Relaxed structures: P-1 HfZrO4(001) [baddeleyite (001)] on Pnma Sr2Sn(100)

2 cells of HfZrO4(001) on 1 of Sr2Sn(100), with [010] along [010]; the film is strained by +3.0% and −1.6% in the plane and −1.0% along its normal. The learned potential PET-MAD placed the film on the substrate, for up to three pairs of terminations. DFT then relaxed up to 6 Å on each side of the interface, with the rest of the substrate held and the rest of the film rigid, and the same atoms of each slab alone.

The strained slab of P-1 HfZrO4(001) [baddeleyite (001)] alone (16 Hf, 64 O and 16 Zr atoms), relaxed in r2SCAN+rVV10:
96
Lattice="5.3505 0 0 0 10.0776 0 0 0 33.6" pbc="T T F"
O 0.007 0.126 6.666
O 0.008 5.165 6.666
O 2.756 2.329 7.096
O 2.756 7.368 7.096
Zr 4.039 3.962 7.566
Zr 4.039 9.001 7.566
Hf 1.273 1.224 7.849
Hf 1.273 6.263 7.849
O 0.068 2.764 8.277
O 0.068 7.803 8.277
O 2.403 4.698 8.734
O 2.403 9.736 8.734
O 4.978 0.055 9.211
O 4.978 5.094 9.211
O 1.909 1.911 9.846
O 1.909 6.95 9.846
Hf 0.818 3.636 10.138
Hf 0.818 8.675 10.138
Zr 3.491 0.799 10.504
Zr 3.491 5.838 10.504
O 4.604 2.493 10.803
O 4.604 7.532 10.803
O 2.357 4.273 11.467
O 2.357 9.312 11.467
O 5.169 4.757 11.753
O 5.169 9.796 11.753
O 2.919 1.483 12.498
O 2.919 6.521 12.498
Zr 3.992 3.218 12.722
Zr 3.992 8.257 12.722
Hf 1.305 0.353 13.13
Hf 1.305 5.392 13.13
O 0.265 2.097 13.354
O 0.265 7.136 13.354
O 2.461 3.854 14.113
O 2.461 8.893 14.113
O 5.051 4.345 14.318
O 5.051 9.384 14.318
O 1.899 1.067 15.072
O 1.899 6.105 15.072
Hf 0.855 2.808 15.301
Hf 0.855 7.847 15.301
Zr 3.52 4.979 15.709
Zr 3.52 10.018 15.709
O 4.593 1.677 15.93
O 4.593 6.716 15.93
O 2.358 3.43 16.697
O 2.358 8.469 16.697
O 5.16 3.919 16.904
O 5.16 8.958 16.904
O 2.931 0.633 17.669
O 2.931 5.672 17.669
Zr 4.003 2.369 17.892
Zr 4.003 7.408 17.892
Hf 1.317 4.543 18.301
Hf 1.317 9.581 18.301
O 0.276 1.248 18.524
O 0.276 6.286 18.524
O 2.473 3.005 19.283
O 2.473 8.044 19.283
O 5.062 3.496 19.488
O 5.062 8.535 19.488
O 1.911 0.217 20.243
O 1.911 5.256 20.243
Hf 0.867 1.959 20.471
Hf 0.867 6.998 20.471
Zr 3.532 4.13 20.88
Zr 3.532 9.169 20.88
O 4.604 0.828 21.101
O 4.604 5.867 21.101
O 2.352 2.596 21.844
O 2.352 7.635 21.844
O 5.164 3.071 22.138
O 5.164 8.11 22.138
O 2.907 4.859 22.79
O 2.907 9.898 22.79
Zr 4.031 1.51 23.101
Zr 4.031 6.549 23.101
Hf 1.353 3.711 23.466
Hf 1.353 8.749 23.466
O 0.242 0.389 23.777
O 0.242 5.427 23.777
O 2.544 2.254 24.389
O 2.544 7.293 24.389
O 5.12 2.649 24.88
O 5.12 7.688 24.88
O 2.109 4.59 25.319
O 2.109 9.629 25.319
Hf 0.9 1.086 25.767
Hf 0.9 6.125 25.767
Zr 3.495 3.4 26.035
Zr 3.495 8.438 26.035
O 4.779 5.003 26.54
O 4.779 10.042 26.54
O 2.18 2.189 26.941
O 2.18 7.228 26.941

The interface (16 Hf, 64 O, 12 Sn, 24 Sr and 16 Zr atoms), relaxed in r2SCAN+rVV10:
132
Lattice="5.3505 0 0 0 10.0776 0 0 0 60.48" pbc="T T F"
Sr 1.34 8.2 7.177
Sr 1.336 4.123 7.659
Sn 4.017 6.237 8.445
Sn 1.341 1.127 8.895
Sr 4.016 9.497 9.613
Sr 4.018 3.242 10.585
Sr 1.345 6.861 11.039
Sr 1.338 0.743 12.204
Sn 1.338 3.962 13.002
Sn 4.013 9 12.982
Sr 4.013 5.782 13.78
Sr 4.013 1.824 14.91
Sr 1.338 8.253 15.268
Sr 1.338 4.296 16.398
Sn 1.338 1.077 17.196
Sn 4.013 6.116 17.176
Sr 4.013 9.335 17.974
Sr 4.013 3.214 19.104
Sr 1.338 6.863 19.462
Sr 1.338 0.743 20.592
Sn 1.338 3.962 21.39
Sn 4.013 9 21.37
Sr 4.013 5.782 22.168
Sr 4.013 1.824 23.298
Sr 1.338 8.253 23.656
Sr 1.338 4.296 24.786
Sn 1.338 1.077 25.584
Sn 4.013 6.116 25.564
Sr 4.006 9.305 26.416
Sr 3.949 3.31 27.578
Sr 1.221 6.761 28.111
Sr 1.357 0.606 28.928
Sn 4.049 8.924 29.742
Sn 1.102 3.857 30.087
Sr 3.805 6.101 31.18
Sr 4.1 1.773 31.256
O 2.658 7.599 32.88
O 2.855 2.745 32.996
O 5.16 0.663 33.309
O 5.016 5.775 33.403
Hf 3.939 9.013 33.68
Hf 4.019 4.029 33.977
Zr 1.347 1.756 34.057
Zr 1.313 6.758 34.109
O 2.516 0.118 34.37
O 2.434 5.133 34.483
O 0.159 8.369 34.941
O 0.25 3.323 35.076
O 2.986 7.913 35.406
O 3.035 2.886 35.516
O 0.725 1.051 36.054
O 0.718 6.132 36.138
Zr 1.816 9.4 36.333
Zr 1.803 4.382 36.413
Hf 4.46 7.229 36.744
Hf 4.5 2.141 36.773
O 3.398 0.449 37.017
O 3.42 5.5 37.018
O 0.248 3.715 37.736
O 0.262 8.766 37.697
O 2.839 3.238 38.01
O 2.852 8.268 37.976
O 5.059 1.455 38.723
O 5.059 6.494 38.723
Hf 4.015 4.752 38.952
Hf 4.015 9.791 38.952
Zr 1.33 2.582 39.36
Zr 1.33 7.62 39.36
O 2.402 0.845 39.581
O 2.402 5.884 39.581
O 0.167 4.13 40.348
O 0.167 9.169 40.348
O 2.97 3.642 40.555
O 2.97 8.681 40.555
O 0.74 1.888 41.319
O 0.74 6.927 41.319
Zr 1.813 0.152 41.543
Zr 1.813 5.191 41.543
Hf 4.477 3.018 41.952
Hf 4.477 8.057 41.952
O 3.436 1.274 42.175
O 3.436 6.313 42.175
O 0.282 4.556 42.934
O 0.282 9.595 42.934
O 2.872 4.065 43.139
O 2.872 9.103 43.139
O 5.071 2.304 43.894
O 5.071 7.343 43.894
Hf 4.027 0.562 44.122
Hf 4.027 5.601 44.122
Zr 1.341 3.431 44.531
Zr 1.341 8.47 44.531
O 2.414 1.694 44.751
O 2.414 6.733 44.751
O 0.179 4.979 45.518
O 0.179 10.018 45.518
O 2.982 4.491 45.725
O 2.982 9.53 45.725
O 0.752 2.737 46.49
O 0.752 7.776 46.49
Zr 1.824 1.002 46.714
Zr 1.824 6.04 46.714
Hf 4.488 3.867 47.122
Hf 4.488 8.906 47.122
O 3.448 2.123 47.345
O 3.448 7.162 47.345
O 0.32 0.341 48.076
O 0.32 5.38 48.076
O 2.912 4.907 48.376
O 2.912 9.946 48.376
O 5.132 3.103 49.015
O 5.132 8.142 49.015
Hf 4.028 1.415 49.331
Hf 4.028 6.454 49.331
Zr 1.344 4.236 49.695
Zr 1.344 9.275 49.695
O 2.486 2.542 50.02
O 2.486 7.581 50.02
O 0.144 0.662 50.615
O 0.144 5.701 50.615
O 2.97 0.309 51.131
O 2.97 5.348 51.131
O 0.581 3.365 51.554
O 0.581 8.404 51.554
Zr 1.825 1.863 52.055
Zr 1.825 6.902 52.055
Hf 4.568 4.583 52.248
Hf 4.568 9.622 52.248
O 3.282 3.03 52.806
O 3.282 8.069 52.806
O 0.505 0.749 53.184
O 0.505 5.788 53.184

The strained slab of P-1 HfZrO4(001) [baddeleyite (001)] alone (16 Hf, 64 O and 16 Zr atoms), relaxed in r2SCAN+rVV10:
96
Lattice="5.3505 0 0 0 10.0776 0 0 0 33.6" pbc="T T F"
O 2.588 2.809 6.654
O 2.588 7.848 6.654
O 5.154 0.55 7.075
O 5.154 5.588 7.075
Hf 3.873 3.999 7.595
Hf 3.873 9.037 7.595
Zr 1.28 1.699 7.798
Zr 1.28 6.737 7.798
O 2.509 0.178 8.274
O 2.51 5.216 8.274
O 0.141 3.261 8.723
O 0.142 8.3 8.722
O 2.965 2.889 9.214
O 2.965 7.928 9.214
O 0.64 1.028 9.839
O 0.64 6.067 9.839
Zr 1.755 4.356 10.142
Zr 1.755 9.395 10.142
Hf 4.428 2.139 10.51
Hf 4.428 7.177 10.51
O 3.33 0.451 10.812
O 3.33 5.49 10.812
O 0.191 3.695 11.465
O 0.191 8.734 11.465
O 2.783 3.215 11.754
O 2.783 8.254 11.754
O 5.004 1.434 12.487
O 5.004 6.473 12.487
Hf 3.96 4.731 12.716
Hf 3.96 9.77 12.716
Zr 1.274 2.561 13.124
Zr 1.274 7.599 13.124
O 2.347 0.824 13.345
O 2.347 5.863 13.345
O 0.112 4.109 14.112
O 0.112 9.148 14.112
O 2.915 3.621 14.319
O 2.915 8.66 14.319
O 0.685 1.867 15.083
O 0.685 6.906 15.083
Zr 1.757 0.132 15.307
Zr 1.757 5.17 15.307
Hf 4.421 2.997 15.715
Hf 4.421 8.036 15.715
O 3.381 1.253 15.939
O 3.381 6.292 15.939
O 0.227 4.535 16.698
O 0.227 9.573 16.698
O 2.816 4.044 16.903
O 2.816 9.082 16.903
O 5.015 2.283 17.657
O 5.015 7.322 17.657
Hf 3.971 0.541 17.886
Hf 3.971 5.58 17.886
Zr 1.286 3.41 18.294
Zr 1.286 8.448 18.294
O 2.358 1.673 18.515
O 2.358 6.712 18.515
O 0.123 4.958 19.282
O 0.123 9.997 19.282
O 2.926 4.47 19.489
O 2.926 9.509 19.489
O 0.697 2.716 20.253
O 0.697 7.755 20.253
Zr 1.769 0.981 20.477
Zr 1.769 6.019 20.477
Hf 4.433 3.846 20.886
Hf 4.433 8.885 20.886
O 3.392 2.102 21.109
O 3.392 7.141 21.109
O 0.265 0.32 21.84
O 0.265 5.359 21.84
O 2.856 4.886 22.14
O 2.856 9.925 22.14
O 5.077 3.082 22.778
O 5.077 8.121 22.778
Hf 3.972 1.394 23.095
Hf 3.972 6.433 23.095
Zr 1.288 4.215 23.458
Zr 1.288 9.254 23.458
O 2.43 2.522 23.784
O 2.43 7.56 23.784
O 0.089 0.641 24.378
O 0.089 5.68 24.378
O 2.914 0.288 24.895
O 2.914 5.327 24.895
O 0.526 3.344 25.318
O 0.526 8.383 25.318
Zr 1.77 1.842 25.819
Zr 1.77 6.881 25.819
Hf 4.512 4.562 26.012
Hf 4.512 9.601 26.012
O 3.227 3.009 26.57
O 3.227 8.048 26.57
O 0.449 0.728 26.948
O 0.449 5.767 26.948
